Relaxed structures: MoSTe on MoTeS

In the stack, the two sheets are strained by up to about 3% to share a cell.

The stack (14 Mo, 14 S and 14 Te atoms), relaxed in r2SCAN+rVV10:
42
Lattice="8.8728 0 0 -4.4364 7.684 0 0 0 24.3144" pbc="T T F"
Te 3.802 0.732 7
Te 0.634 1.829 7
Te 6.338 2.927 7
Te 3.169 4.025 7
Te 0 5.123 7
Te -3.169 6.22 6.999
Te 2.535 7.318 7
Mo 0 0 8.89
Mo 5.704 1.098 8.891
Mo 2.535 2.195 8.89
Mo -0.634 3.294 8.89
Mo 5.071 4.391 8.891
Mo 1.901 5.488 8.889
Mo -1.267 6.587 8.89
S 3.801 0.734 10.36
S 0.631 1.832 10.357
S 6.34 2.927 10.361
S 3.17 4.024 10.36
S 0.001 5.123 10.362
S -3.166 6.221 10.351
S 2.532 7.314 10.357
Te 7.282 0.54 13.956
Te 1.582 1.633 13.956
Te 4.745 2.731 13.952
Te -0.958 3.828 13.952
Te 2.21 4.929 13.953
Te 5.378 6.023 13.96
Te -0.323 7.121 13.953
Mo 0.31 0.171 15.848
Mo 3.48 1.267 15.847
Mo 6.647 2.366 15.847
Mo 0.944 3.463 15.846
Mo 4.111 4.56 15.847
Mo -1.591 5.658 15.847
Mo 1.577 6.757 15.846
S 7.282 0.536 17.315
S 1.578 1.634 17.314
S 4.746 2.732 17.315
S -0.957 3.829 17.315
S 2.211 4.927 17.314
S 5.38 6.024 17.315
S -0.324 7.122 17.315
